Relaxed structures from a DFT study of the bcc Mo(110) / CsCl-type RuSi(110) junction

They can include metastable forms and reference structures, such as a clean host or a free molecule. Learned potentials proposed many of the starting structures, and made any amorphous part.

The stack (55 Mo, 30 Ru and 30 Si atoms), relaxed in r2SCAN under constraints:
115
Lattice="5.1358 0 0 0 14.5262 0 0 0 33" pbc="T T F"
Mo 1.401 0.66 6.5
Mo 4.202 1.981 6.5
Mo 1.868 3.301 6.5
Mo 4.669 4.622 6.5
Mo 2.334 5.943 6.5
Mo 0 7.263 6.5
Mo 2.801 8.584 6.5
Mo 0.467 9.904 6.5
Mo 3.268 11.225 6.5
Mo 0.934 12.545 6.5
Mo 3.735 13.866 6.5
Mo 0 0 8.762
Mo 2.801 1.321 8.762
Mo 0.467 2.641 8.762
Mo 3.268 3.962 8.762
Mo 0.934 5.282 8.762
Mo 3.735 6.603 8.762
Mo 1.401 7.923 8.762
Mo 4.202 9.244 8.762
Mo 1.868 10.565 8.762
Mo 4.669 11.885 8.762
Mo 2.334 13.206 8.762
Mo 1.406 0.66 11.022
Mo 4.196 1.982 11.022
Mo 1.862 3.301 11.025
Mo 4.658 4.623 11.014
Mo 2.324 5.946 11.018
Mo 5.129 7.268 11.013
Mo 2.801 8.584 11.021
Mo 0.474 9.901 11.013
Mo 3.278 11.222 11.018
Mo 0.944 12.546 11.014
Mo 3.74 13.867 11.025
Mo 2.8 1.321 13.277
Mo 0.445 2.646 13.273
Mo 3.213 3.967 13.267
Mo 0.884 5.287 13.252
Mo 3.716 6.604 13.26
Mo 1.4 7.924 13.285
Mo 4.203 9.245 13.285
Mo 1.887 10.566 13.259
Mo 4.719 11.882 13.251
Mo 2.389 13.202 13.267
Mo 0.019 14.524 13.273
Mo 1.479 0.711 15.523
Mo 4.119 1.933 15.521
Mo 1.765 3.376 15.539
Mo 4.541 4.557 15.489
Mo 5.073 7.248 15.517
Mo 2.803 8.584 15.529
Mo 0.533 9.922 15.516
Mo 1.061 12.614 15.488
Mo 3.835 13.791 15.539
Mo 2.254 5.984 15.571
Mo 3.35 11.183 15.571
Si 1.192 7.465 17.749
Si 4.419 9.693 17.747
Si 4.714 2.661 17.81
Si 2.898 4.855 17.789
Si 2.713 12.305 17.79
Si 0.903 14.496 17.813
Ru 3.584 0.164 17.936
Ru 2.031 2.471 17.935
Ru 0.371 5.018 17.854
Ru 3.646 7.342 17.89
Ru 1.965 9.817 17.891
Ru 0.106 12.14 17.854
Si 1.147 3.756 19.834
Ru 3.73 3.765 19.849
Si 4.57 6.165 19.847
Si 1.042 10.994 19.848
Ru 1.884 13.394 19.849
Si 4.466 13.403 19.834
Ru 0.24 1.317 19.885
Si 2.807 1.317 19.919
Ru 1.992 6.169 19.911
Ru 0.238 8.579 19.852
Si 2.806 8.58 19.852
Ru 3.62 10.989 19.911
Si 1.076 0.098 21.89
Ru 3.643 0.091 21.881
Ru 1.971 2.541 21.882
Si 4.538 2.535 21.89
Ru 0.25 4.947 21.897
Si 2.828 4.963 21.888
Si 1.101 7.371 21.883
Ru 3.682 7.383 21.902
Ru 1.93 9.776 21.902
Si 4.511 9.787 21.883
Ru 0.227 12.212 21.896
Si 2.785 12.196 21.888
Ru 0.239 1.316 23.903
Si 2.807 1.316 23.903
Si 1.095 3.737 23.903
Ru 3.662 3.737 23.903
Ru 1.951 6.159 23.903
Si 4.518 6.159 23.903
Ru 0.239 8.58 23.903
Si 2.807 8.58 23.903
Si 1.095 11.001 23.903
Ru 3.662 11.001 23.903
Ru 1.951 13.422 23.903
Si 4.518 13.422 23.903
Si 1.095 0.106 25.931
Ru 3.662 0.106 25.931
Ru 1.951 2.527 25.931
Si 4.518 2.527 25.931
Ru 0.239 4.948 25.931
Si 2.807 4.948 25.931
Si 1.095 7.369 25.931
Ru 3.662 7.369 25.931
Ru 1.951 9.79 25.931
Si 4.518 9.79 25.931
Ru 0.239 12.211 25.931
Si 2.807 12.211 25.931

The stack (55 Mo, 30 Ru and 30 Si atoms), relaxed in r2SCAN under constraints:
115
Lattice="5.1358 0 0 0 14.5262 0 0 0 33" pbc="T T F"
Mo 1.401 0.66 6.5
Mo 4.202 1.981 6.5
Mo 1.868 3.301 6.5
Mo 4.669 4.622 6.5
Mo 2.334 5.943 6.5
Mo 0 7.263 6.5
Mo 2.801 8.584 6.5
Mo 0.467 9.904 6.5
Mo 3.268 11.225 6.5
Mo 0.934 12.545 6.5
Mo 3.735 13.866 6.5
Mo 0 0 8.762
Mo 2.801 1.321 8.762
Mo 0.467 2.641 8.762
Mo 3.268 3.962 8.762
Mo 0.934 5.282 8.762
Mo 3.735 6.603 8.762
Mo 1.401 7.923 8.762
Mo 4.202 9.244 8.762
Mo 1.868 10.565 8.762
Mo 4.669 11.885 8.762
Mo 2.334 13.206 8.762
Mo 1.39 0.663 11.023
Mo 4.189 1.986 11.014
Mo 1.862 3.301 11.025
Mo 4.665 4.62 11.013
Mo 2.335 5.942 11.016
Mo 0.005 7.265 11.013
Mo 2.807 8.584 11.025
Mo 0.48 9.899 11.014
Mo 3.279 11.222 11.023
Mo 0.936 12.545 11.019
Mo 3.733 13.866 11.019
Mo 5.1 0.001 13.26
Mo 2.765 1.313 13.268
Mo 0.429 2.646 13.282
Mo 3.224 3.967 13.274
Mo 0.913 5.283 13.257
Mo 3.757 6.602 13.257
Mo 1.446 7.918 13.273
Mo 4.24 9.238 13.282
Mo 1.904 10.572 13.267
Mo 4.704 11.884 13.26
Mo 2.334 13.205 13.265
Mo 4.057 1.953 15.506
Mo 1.775 3.337 15.533
Mo 4.613 4.599 15.511
Mo 0.058 7.287 15.511
Mo 2.895 8.547 15.532
Mo 0.612 9.932 15.505
Mo 0.985 12.635 15.508
Mo 3.68 13.776 15.506
Mo 1.316 0.731 15.564
Mo 2.335 5.942 15.573
Mo 3.351 11.153 15.563
Si 5.087 2.389 17.745
Si 4.722 9.485 17.743
Si 3.192 4.637 17.775
Si 1.481 7.237 17.777
Ru 2.392 2.269 17.906
Ru 0.713 4.755 17.869
Ru 3.961 7.119 17.868
Ru 2.281 9.606 17.907
Ru 0.54 11.906 17.915
Si 3.15 12.096 17.857
Si 1.527 14.307 17.855
Ru 4.136 14.495 17.915
Si 4.904 5.938 19.837
Si 4.905 13.2 19.846
Ru 0.683 1.12 19.919
Si 3.244 1.111 19.884
Si 1.518 3.521 19.852
Ru 4.094 3.535 19.853
Ru 2.337 5.938 19.907
Ru 0.579 8.341 19.852
Si 3.155 8.354 19.851
Si 1.43 10.764 19.885
Ru 3.991 10.755 19.919
Ru 2.337 13.201 19.861
Ru 2.372 2.326 21.906
Si 4.924 2.318 21.893
Ru 0.627 4.724 21.905
Si 3.206 4.732 21.885
Si 1.468 7.143 21.885
Ru 4.047 7.152 21.904
Ru 2.302 9.549 21.906
Si 4.885 9.557 21.893
Ru 0.627 11.997 21.888
Si 3.191 11.977 21.905
Si 1.483 14.425 21.905
Ru 4.047 14.404 21.888
Ru 0.625 1.096 23.909
Si 3.193 1.096 23.909
Si 1.481 3.517 23.909
Ru 4.049 3.517 23.909
Ru 2.337 5.938 23.909
Si 4.905 5.938 23.909
Ru 0.625 8.359 23.909
Si 3.193 8.359 23.909
Si 1.481 10.78 23.909
Ru 4.049 10.78 23.909
Ru 2.337 13.201 23.909
Si 4.905 13.201 23.909
Ru 2.337 2.306 25.937
Si 4.905 2.306 25.937
Ru 0.625 4.727 25.937
Si 3.193 4.727 25.937
Si 1.481 7.148 25.937
Ru 4.049 7.148 25.937
Ru 2.337 9.569 25.937
Si 4.905 9.569 25.937
Ru 0.625 11.99 25.937
Si 3.193 11.99 25.937
Si 1.481 14.411 25.937
Ru 4.049 14.411 25.937

The stack (55 Mo, 30 Ru and 30 Si atoms), relaxed in r2SCAN under constraints:
115
Lattice="5.1358 0 0 0 14.5262 0 0 0 33" pbc="T T F"
Mo 1.401 0.66 6.5
Mo 4.202 1.981 6.5
Mo 1.868 3.301 6.5
Mo 4.669 4.622 6.5
Mo 2.334 5.943 6.5
Mo 0 7.263 6.5
Mo 2.801 8.584 6.5
Mo 0.467 9.904 6.5
Mo 3.268 11.225 6.5
Mo 0.934 12.545 6.5
Mo 3.735 13.866 6.5
Mo 0 0 8.762
Mo 2.801 1.321 8.762
Mo 0.467 2.641 8.762
Mo 3.268 3.962 8.762
Mo 0.934 5.282 8.762
Mo 3.735 6.603 8.762
Mo 1.401 7.923 8.762
Mo 4.202 9.244 8.762
Mo 1.868 10.565 8.762
Mo 4.669 11.885 8.762
Mo 2.334 13.206 8.762
Mo 1.396 0.665 11.014
Mo 4.203 1.979 11.021
Mo 1.877 3.301 11.018
Mo 4.685 4.615 11.016
Mo 2.349 5.942 11.022
Mo 0.008 7.258 11.019
Mo 2.8 8.587 11.014
Mo 0.456 9.905 11.025
Mo 3.261 11.227 11.026
Mo 0.924 12.545 11.013
Mo 3.728 13.868 11.018
Mo 5.128 0.001 13.262
Mo 2.811 1.314 13.282
Mo 0.478 2.642 13.29
Mo 3.294 3.957 13.258
Mo 0.973 5.288 13.273
Mo 3.771 6.6 13.26
Mo 1.408 7.926 13.271
Mo 4.204 9.238 13.269
Mo 1.849 10.57 13.28
Mo 4.616 11.889 13.271
Mo 2.286 13.209 13.255
Mo 1.366 0.645 15.524
Mo 4.227 1.978 15.533
Mo 1.966 3.33 15.508
Mo 2.466 6.002 15.488
Mo 2.865 8.627 15.485
Mo 3.164 11.29 15.536
Mo 0.819 12.485 15.495
Mo 4.756 4.578 15.567
Mo 0.098 7.206 15.565
Mo 0.354 9.878 15.557
Mo 3.68 13.897 15.569
Ru 1.562 8.119 17.625
Si 0.729 3.016 17.713
Si 4.223 8.122 17.708
Si 2.644 0.801 17.768
Ru 1.588 5.315 17.804
Si 4.068 5.525 17.801
Si 1.017 10.598 17.831
Si 4.337 12.755 17.777
Ru 5.108 0.697 17.903
Ru 3.44 3.116 17.907
Ru 1.832 12.934 17.857
Ru 3.466 10.367 17.98
Si 0.78 6.864 19.674
Ru 3.338 6.872 19.696
Ru 0.028 11.727 19.844
Ru 1.66 2.013 19.877
Si 4.272 1.985 19.877
Si 2.499 4.389 19.861
Ru 5.035 4.459 19.925
Si 2.587 11.711 19.874
Si 0.883 14.102 19.863
Ru 3.417 14.125 19.932
Ru 1.725 9.342 20.016
Si 4.309 9.287 19.953
Si 2.544 0.815 21.895
Ru 5.116 0.819 21.917
Si 0.811 3.23 21.89
Ru 3.374 3.218 21.91
Ru 1.688 5.669 21.867
Si 4.204 5.671 21.853
Si 2.536 8.042 21.892
Ru 5.072 8.029 21.862
Si 0.844 10.516 21.925
Ru 3.444 10.536 21.931
Ru 1.681 12.918 21.909
Si 4.272 12.922 21.903
Ru 1.686 2.024 23.912
Si 4.254 2.024 23.912
Si 2.542 4.445 23.912
Ru 5.11 4.445 23.912
Si 0.83 6.866 23.912
Ru 3.398 6.866 23.912
Ru 1.686 9.287 23.912
Si 4.254 9.287 23.912
Si 2.542 11.708 23.912
Ru 5.11 11.708 23.912
Si 0.83 14.129 23.912
Ru 3.398 14.129 23.912
Si 2.542 0.813 25.939
Ru 5.11 0.813 25.939
Si 0.83 3.234 25.939
Ru 3.398 3.234 25.939
Ru 1.686 5.655 25.939
Si 4.254 5.655 25.939
Si 2.542 8.076 25.939
Ru 5.11 8.076 25.939
Si 0.83 10.497 25.939
Ru 3.398 10.497 25.939
Ru 1.686 12.918 25.939
Si 4.254 12.918 25.939

The stack (55 Mo, 30 Ru and 30 Si atoms), relaxed in r2SCAN under constraints:
115
Lattice="5.1358 0 0 0 14.5262 0 0 0 33" pbc="T T F"
Mo 1.401 0.66 6.5
Mo 4.202 1.981 6.5
Mo 1.868 3.301 6.5
Mo 4.669 4.622 6.5
Mo 2.334 5.943 6.5
Mo 0 7.263 6.5
Mo 2.801 8.584 6.5
Mo 0.467 9.904 6.5
Mo 3.268 11.225 6.5
Mo 0.934 12.545 6.5
Mo 3.735 13.866 6.5
Mo 0 0 8.762
Mo 2.801 1.321 8.762
Mo 0.467 2.641 8.762
Mo 3.268 3.962 8.762
Mo 0.934 5.282 8.762
Mo 3.735 6.603 8.762
Mo 1.401 7.923 8.762
Mo 4.202 9.244 8.762
Mo 1.868 10.565 8.762
Mo 4.669 11.885 8.762
Mo 2.334 13.206 8.762
Mo 1.392 0.665 11.019
Mo 4.188 1.98 11.022
Mo 1.851 3.307 11.016
Mo 4.659 4.622 11.018
Mo 2.333 5.944 11.021
Mo 0.005 7.258 11.014
Mo 2.808 8.581 11.018
Mo 0.476 9.905 11.013
Mo 3.275 11.222 11.025
Mo 0.945 12.544 11.025
Mo 3.737 13.862 11.014
Mo 2.766 1.323 13.26
Mo 0.427 2.634 13.274
Mo 3.242 3.965 13.257
Mo 0.922 5.281 13.29
Mo 3.725 6.609 13.281
Mo 1.408 7.921 13.263
Mo 4.251 9.24 13.255
Mo 1.92 10.559 13.271
Mo 4.688 11.881 13.279
Mo 2.332 13.211 13.268
Mo 5.128 14.524 13.271
Mo 4.071 1.919 15.492
Mo 4.571 4.592 15.504
Mo 2.309 5.945 15.531
Mo 0.034 7.276 15.528
Mo 0.582 9.963 15.493
Mo 3.372 11.159 15.534
Mo 3.673 13.82 15.485
Mo 1.304 0.715 15.562
Mo 1.782 3.343 15.568
Mo 2.859 8.552 15.57
Mo 1.047 12.571 15.557
Ru 4.982 14.339 17.626
Si 0.672 4.925 17.7
Si 2.324 14.338 17.708
Si 2.475 2.408 17.806
Ru 4.955 2.622 17.801
Si 3.893 7.134 17.774
Si 2.198 9.709 17.769
Si 0.388 11.859 17.833
Ru 3.099 4.816 17.907
Ru 1.432 7.238 17.904
Ru 4.706 9.526 17.859
Ru 3.076 12.091 17.979
Si 0.627 1.066 19.67
Ru 3.208 1.059 19.694
Ru 1.38 10.727 19.843
Ru 1.51 3.467 19.926
Si 4.043 3.54 19.861
Si 2.268 5.945 19.877
Ru 4.884 5.911 19.876
Ru 3.128 8.327 19.934
Si 0.522 8.354 19.863
Si 3.955 10.746 19.874
Ru 4.818 13.115 20.017
Si 2.236 13.169 19.953
Si 2.341 2.257 21.852
Ru 4.855 2.259 21.867
Si 0.597 4.697 21.889
Ru 3.17 4.711 21.91
Ru 1.427 7.109 21.916
Si 4.001 7.112 21.893
Si 2.271 9.532 21.902
Ru 4.862 9.537 21.908
Si 0.564 11.938 21.923
Ru 3.1 11.919 21.93
Ru 1.472 14.427 21.861
Si 4.008 14.412 21.892
Si 0.58 1.06 23.91
Ru 3.148 1.06 23.91
Ru 1.436 3.481 23.91
Si 4.004 3.481 23.91
Si 2.292 5.902 23.91
Ru 4.86 5.902 23.91
Si 0.58 8.323 23.91
Ru 3.148 8.323 23.91
Ru 1.436 10.744 23.91
Si 4.004 10.744 23.91
Si 2.292 13.165 23.91
Ru 4.86 13.165 23.91
Si 2.292 2.271 25.937
Ru 4.86 2.271 25.937
Si 0.58 4.692 25.937
Ru 3.148 4.692 25.937
Ru 1.436 7.113 25.937
Si 4.004 7.113 25.937
Si 2.292 9.534 25.937
Ru 4.86 9.534 25.937
Si 0.58 11.955 25.937
Ru 3.148 11.955 25.937
Ru 1.436 14.376 25.937
Si 4.004 14.376 25.937

The stack (54 Mo, 30 Ru and 30 Si atoms), relaxed in r2SCAN under constraints:
114
Lattice="5.1358 0 0 0 14.5262 0 0 0 33" pbc="T T F"
Mo 1.401 0.66 6.5
Mo 4.202 1.981 6.5
Mo 1.868 3.301 6.5
Mo 4.669 4.622 6.5
Mo 2.334 5.943 6.5
Mo 0 7.263 6.5
Mo 2.801 8.584 6.5
Mo 0.467 9.904 6.5
Mo 3.268 11.225 6.5
Mo 0.934 12.545 6.5
Mo 3.735 13.866 6.5
Mo 0 0 8.762
Mo 2.801 1.321 8.762
Mo 0.467 2.641 8.762
Mo 3.268 3.962 8.762
Mo 0.934 5.282 8.762
Mo 3.735 6.603 8.762
Mo 1.401 7.923 8.762
Mo 4.202 9.244 8.762
Mo 1.868 10.565 8.762
Mo 4.669 11.885 8.762
Mo 2.334 13.206 8.762
Mo 1.422 0.668 11.029
Mo 4.199 1.985 11.036
Mo 1.844 3.3 11.034
Mo 4.637 4.621 11.018
Mo 2.31 5.935 11.025
Mo 5.124 7.265 11.021
Mo 2.799 8.575 11.013
Mo 0.476 9.912 11.013
Mo 3.284 11.224 11.012
Mo 0.954 12.557 11.021
Mo 3.765 13.87 11.006
Mo 1.917 10.572 13.244
Mo 0.046 0.025 13.262
Mo 2.833 1.339 13.302
Mo 0.419 2.633 13.319
Mo 3.213 3.934 13.289
Mo 0.864 5.27 13.259
Mo 3.677 6.593 13.287
Mo 1.351 7.929 13.254
Mo 4.195 9.248 13.266
Mo 4.742 11.895 13.267
Mo 2.41 13.214 13.259
Mo 1.609 0.628 15.546
Mo 1.635 3.267 15.549
Mo 4.443 4.58 15.546
Mo 2.166 5.93 15.479
Mo 5.023 7.246 15.465
Mo 2.742 8.554 15.522
Mo 0.547 9.954 15.543
Mo 3.399 11.29 15.471
Mo 1.101 12.553 15.491
Mo 3.998 13.972 15.467
Ru 4.15 1.792 17.686
Si 3.383 6.634 17.654
Si 4.891 11.546 17.678
Si 3.075 13.846 17.749
Si 1.609 1.821 17.81
Si 0.025 4.117 17.846
Si 1.502 8.988 17.818
Ru 4.144 9.034 17.788
Ru 2.523 4.266 17.852
Ru 0.743 6.55 17.857
Ru 2.287 11.437 17.85
Ru 0.633 13.882 17.851
Si 4.915 0.602 19.732
Si 3.348 2.955 19.735
Ru 2.422 0.567 19.794
Ru 0.749 2.958 19.816
Si 1.628 5.393 19.833
Ru 2.44 7.806 19.801
Si 4.987 7.814 19.79
Ru 0.672 10.216 19.847
Si 3.263 10.231 19.783
Ru 4.069 12.631 19.813
Si 1.503 12.662 19.807
Ru 4.195 5.404 19.867
Ru 4.138 1.766 21.814
Ru 2.424 4.181 21.833
Si 4.996 4.194 21.844
Si 3.29 6.608 21.842
Si 1.563 9.027 21.825
Ru 4.115 9.02 21.843
Ru 2.399 11.446 21.843
Si 4.964 11.448 21.834
Ru 0.7 13.872 21.81
Si 3.268 13.862 21.828
Si 1.575 1.755 21.851
Ru 0.733 6.624 21.851
Ru 2.418 0.555 23.846
Si 4.986 0.555 23.846
Ru 0.706 2.976 23.846
Si 3.274 2.976 23.846
Si 1.562 5.397 23.846
Ru 4.13 5.397 23.846
Ru 2.418 7.818 23.846
Si 4.986 7.818 23.846
Ru 0.706 10.239 23.846
Si 3.274 10.239 23.846
Si 1.562 12.66 23.846
Ru 4.13 12.66 23.846
Si 1.562 1.765 25.873
Ru 4.13 1.765 25.873
Ru 2.418 4.186 25.873
Si 4.986 4.186 25.873
Ru 0.706 6.607 25.873
Si 3.274 6.607 25.873
Si 1.562 9.028 25.873
Ru 4.13 9.028 25.873
Ru 2.418 11.449 25.873
Si 4.986 11.449 25.873
Ru 0.706 13.87 25.873
Si 3.274 13.87 25.873

One of the parted halves (55 Mo atoms), relaxed in r2SCAN with the first 22 atoms held:
55
Lattice="5.1358 0 0 0 14.5262 0 0 0 33" pbc="T T F"
Mo 1.401 0.66 6.5
Mo 4.202 1.981 6.5
Mo 1.868 3.301 6.5
Mo 4.669 4.622 6.5
Mo 2.334 5.943 6.5
Mo 0 7.263 6.5
Mo 2.801 8.584 6.5
Mo 0.467 9.904 6.5
Mo 3.268 11.225 6.5
Mo 0.934 12.545 6.5
Mo 3.735 13.866 6.5
Mo 0 0 8.762
Mo 2.801 1.321 8.762
Mo 0.467 2.641 8.762
Mo 3.268 3.962 8.762
Mo 0.934 5.282 8.762
Mo 3.735 6.603 8.762
Mo 1.401 7.923 8.762
Mo 4.202 9.244 8.762
Mo 1.868 10.565 8.762
Mo 4.669 11.885 8.762
Mo 2.334 13.206 8.762
Mo 1.4 0.66 11.021
Mo 4.202 1.981 11.021
Mo 1.867 3.301 11.021
Mo 4.669 4.622 11.021
Mo 2.334 5.942 11.021
Mo 0 7.263 11.021
Mo 2.801 8.584 11.021
Mo 0.467 9.904 11.021
Mo 3.268 11.225 11.021
Mo 0.933 12.545 11.021
Mo 3.735 13.866 11.021
Mo 0 0 13.285
Mo 2.801 1.321 13.285
Mo 0.467 2.641 13.285
Mo 3.268 3.961 13.285
Mo 0.934 5.282 13.285
Mo 3.735 6.603 13.285
Mo 1.4 7.923 13.285
Mo 4.202 9.244 13.285
Mo 1.867 10.564 13.284
Mo 4.669 11.885 13.285
Mo 2.334 13.206 13.285
Mo 1.4 0.66 15.456
Mo 4.202 1.981 15.455
Mo 1.867 3.301 15.455
Mo 4.669 4.622 15.455
Mo 2.334 5.943 15.455
Mo 5.135 7.262 15.455
Mo 2.801 8.583 15.455
Mo 0.466 9.904 15.455
Mo 3.267 11.224 15.455
Mo 0.933 12.545 15.455
Mo 3.734 13.866 15.456

One of the parted halves (30 Ru and 30 Si atoms), relaxed in r2SCAN with the first 24 atoms held:
60
Lattice="5.1358 0 0 0 14.5262 0 0 0 33" pbc="T T F"
Ru 0.239 1.316 23.903
Si 2.807 1.316 23.903
Si 1.095 3.737 23.903
Ru 3.662 3.737 23.903
Ru 1.951 6.159 23.903
Si 4.518 6.159 23.903
Ru 0.239 8.58 23.903
Si 2.807 8.58 23.903
Si 1.095 11.001 23.903
Ru 3.662 11.001 23.903
Ru 1.951 13.422 23.903
Si 4.518 13.422 23.903
Si 1.095 0.106 25.931
Ru 3.662 0.106 25.931
Ru 1.951 2.527 25.931
Si 4.518 2.527 25.931
Ru 0.239 4.948 25.931
Si 2.807 4.948 25.931
Si 1.095 7.369 25.931
Ru 3.662 7.369 25.931
Ru 1.951 9.79 25.931
Si 4.518 9.79 25.931
Ru 0.239 12.211 25.931
Si 2.807 12.211 25.931
Si 1.094 0.106 17.813
Si 4.518 2.528 17.813
Si 2.808 4.947 17.814
Si 1.095 7.37 17.813
Si 4.52 9.789 17.813
Si 2.806 12.212 17.814
Ru 3.663 0.106 17.918
Ru 1.951 2.526 17.918
Ru 0.24 4.948 17.918
Ru 3.663 7.368 17.918
Ru 1.952 9.79 17.918
Ru 0.238 12.211 17.919
Si 2.806 1.316 19.819
Si 1.095 3.737 19.819
Si 4.519 6.158 19.819
Si 2.807 8.579 19.819
Si 1.095 11 19.819
Si 4.518 13.422 19.819
Ru 0.239 1.317 19.913
Ru 3.663 3.738 19.912
Ru 1.951 6.159 19.913
Ru 0.239 8.58 19.912
Ru 3.662 11.001 19.913
Ru 1.95 13.422 19.913
Si 1.094 0.106 21.89
Ru 3.662 0.106 21.896
Ru 1.951 2.528 21.896
Si 4.518 2.527 21.89
Ru 0.239 4.948 21.896
Si 2.807 4.948 21.89
Si 1.095 7.369 21.89
Ru 3.663 7.369 21.896
Ru 1.951 9.79 21.896
Si 4.519 9.79 21.89
Ru 0.239 12.211 21.896
Si 2.807 12.212 21.89
